Relaxed crystal structures

La2BiCuS5 (Pnma), relaxed in r2SCAN:
{"group": "Pnma", "cell": {"a": 12.06, "b": 3.998, "c": 17.075}, "sites": [["La", "4c", 0.0352, 0.25, 0.1733], ["La", "4c", 0.3741, 0.25, 0.0971], ["Bi", "4c", 0.2996, 0.25, 0.8629], ["Cu", "4c", 0.4099, 0.25, 0.4972], ["S", "4c", 0.0102, 0.25, 0.7017], ["S", "4c", 0.0854, 0.25, 0.9262], ["S", "4c", 0.106, 0.25, 0.4687], ["S", "4c", 0.2624, 0.25, 0.2655], ["S", "4c", 0.3087, 0.25, 0.6095]]}

CuSbS (Pnma), relaxed in r2SCAN:
{"group": "Pnma", "cell": {"a": 11.939, "b": 3.996, "c": 5.652}, "sites": [["Cu", "4c", 0.1869, 0.25, 0.0387], ["Sb", "4c", 0.0138, 0.25, 0.3227], ["S", "4c", 0.3191, 0.25, 0.3308]]}

Mg2ZnS3 (Cmc21), relaxed in r2SCAN:
{"group": "Cmc2_1", "cell": {"a": 11.867, "b": 6.85, "c": 6.389}, "sites": [["Zn", "4a", 0, 0.163, 0.5], ["Mg", "8b", 0.165, 0.3314, -0.0013], ["S", "4a", 0, 0.1554, 0.8674], ["S", "8b", 0.1613, 0.328, 0.3826]]}
